Relaxed structures: Fm-3m Rh(111) on P-3m1 CaMg2Bi2(0001)

3 cells of Rh(111) on 1 of CaMg2Bi2(0001), with [11-2] along [11-20]; the film is strained by +1.9% and +1.9% in the plane and −0.8% along its normal. The learned potential PET-MAD placed the film on the substrate, for up to three pairs of terminations. DFT then relaxed up to 6 Å on each side of the interface, with the rest of the substrate held and the rest of the film rigid, and the same atoms of each slab alone.

The interface (Bi6Ca3Mg6Rh18), relaxed in r2SCAN+rVV10:
33
Lattice="4.7341 0 0 -2.367 4.0998 0 0 0 48" pbc="T T F"
Mg 2.366 1.37 7.449
Bi 0.001 2.736 8.068
Ca 0.005 0.002 10.037
Bi 2.367 1.367 11.896
Mg 0 2.733 12.889
Mg 2.367 1.367 14.858
Bi 0 2.733 15.852
Ca 0 0 17.699
Bi 2.367 1.367 19.547
Mg 0 2.733 20.54
Mg 2.367 1.367 22.509
Bi 0.001 2.736 23.516
Ca -0.001 0.012 25.342
Bi 2.368 1.385 27.239
Mg 0.003 2.753 27.832
Rh 3.212 0.092 29.842
Rh 0.831 1.291 29.832
Rh 3.07 2.729 29.834
Rh 0.001 2.732 31.948
Rh 0.005 0 31.99
Rh 2.364 1.361 32.019
Rh -0.785 1.373 34.128
Rh 1.575 2.732 34.133
Rh -0.784 4.091 34.138
Rh 0.789 1.365 36.309
Rh 3.156 2.731 36.309
Rh 0.789 4.098 36.309
Rh 2.364 1.36 38.455
Rh -0.003 2.727 38.455
Rh 2.364 4.093 38.455
Rh 3.944 1.36 40.564
Rh 1.577 2.726 40.564
Rh -0.79 4.093 40.564

The strained slab of Fm-3m Rh(111) alone (Rh18), relaxed in r2SCAN+rVV10:
18
Lattice="4.7341 0 0 -2.367 4.0998 0 0 0 24" pbc="T T F"
Rh 3.162 0.01 6.653
Rh 0.795 1.377 6.653
Rh -1.574 2.742 6.653
Rh 0.004 0.01 8.761
Rh 2.371 1.376 8.759
Rh 0.003 2.744 8.763
Rh 1.581 0.013 10.907
Rh -0.787 1.378 10.906
Rh 1.581 2.746 10.906
Rh 3.161 0.012 13.092
Rh 0.794 1.379 13.092
Rh -1.573 2.745 13.092
Rh 0.002 0.007 15.238
Rh 2.369 1.374 15.238
Rh 0.002 2.741 15.238
Rh 1.583 0.007 17.347
Rh -0.784 1.374 17.347
Rh 1.583 2.74 17.347
